Relaxed surfaces of Sc2Ge3 (Immm)

Miller indices refer to the conventional cell with roughly a = 3.9 Å, b = 6.3 Å, c = 7.9 Å. A slab's termination, or an adsorbate's site, needn't be the most stable one. Unless it was free, the lattice is the bulk crystal's, which may come from another functional.

A (011) slab with N added as an adsorbate (12 Ge, 1 N and 8 Sc atoms), relaxed in RPBE with the first 15 atoms held:
21
Lattice="5.4537 0 0 2.671 7.2774 0 0 0 24.8584" pbc="T T F"
Ge 0.696 0.245 6.773
Ge 3.21 5.154 7.485
Ge 4.467 1.926 7.554
Sc 5.913 6.511 7.701
Sc 1.725 2.695 7.818
Ge 3.14 1.201 9.679
Ge 7.202 4.839 9.679
Sc 0.43 0.165 9.816
Sc 4.493 3.803 9.816
Ge 1.313 2.587 11.179
Ge 5.375 6.226 11.179
Sc 3.586 1.371 12.543
Sc 2.195 5.01 12.543
Ge 0.877 0.335 12.68
Ge 4.939 3.974 12.68
Ge 3.194 3.534 14.813
Sc 4.911 5.806 14.805
Ge 7.629 6.943 14.802
Sc 5.905 2.526 14.959
Ge 3.033 1.116 15.5
N 4.824 4.026 15.758

A (011) slab with N added as an adsorbate (12 Ge, 1 N and 8 Sc atoms), relaxed in RPBE with the first 15 atoms held:
21
Lattice="5.4537 0 0 2.671 7.2774 0 0 0 24.8584" pbc="T T F"
Ge 0.696 0.245 6.773
Ge 3.21 5.154 7.485
Ge 4.467 1.926 7.554
Sc 5.913 6.511 7.701
Sc 1.725 2.695 7.818
Ge 3.14 1.201 9.679
Ge 7.202 4.839 9.679
Sc 0.43 0.165 9.816
Sc 4.493 3.803 9.816
Ge 1.313 2.587 11.179
Ge 5.375 6.226 11.179
Sc 3.586 1.371 12.543
Sc 2.195 5.01 12.543
Ge 0.877 0.335 12.68
Ge 4.939 3.974 12.68
Ge 7.402 6.878 14.541
Ge 3.524 3.589 14.804
Sc 0.921 2.091 14.938
Sc 4.714 6.282 14.885
N 1.842 0.686 16.024
Ge 3.642 1.312 16.214

A (011) slab (12 Ge and 8 Sc atoms), relaxed in RPBE with the first 15 atoms held:
20
Lattice="5.4537 0 0 2.671 7.2774 0 0 0 24.8584" pbc="T T F"
Ge 0.696 0.245 6.773
Ge 3.21 5.154 7.485
Ge 4.467 1.926 7.554
Sc 5.913 6.511 7.701
Sc 1.725 2.695 7.818
Ge 3.14 1.201 9.679
Ge 7.202 4.839 9.679
Sc 0.43 0.165 9.816
Sc 4.493 3.803 9.816
Ge 1.313 2.587 11.179
Ge 5.375 6.226 11.179
Sc 3.586 1.371 12.543
Sc 2.195 5.01 12.543
Ge 0.877 0.335 12.68
Ge 4.939 3.974 12.68
Sc 4.967 6.115 14.539
Sc 6.231 2.298 14.655
Ge 7.679 6.878 14.801
Ge 3.477 3.662 14.879
Ge 3.322 1.285 15.587
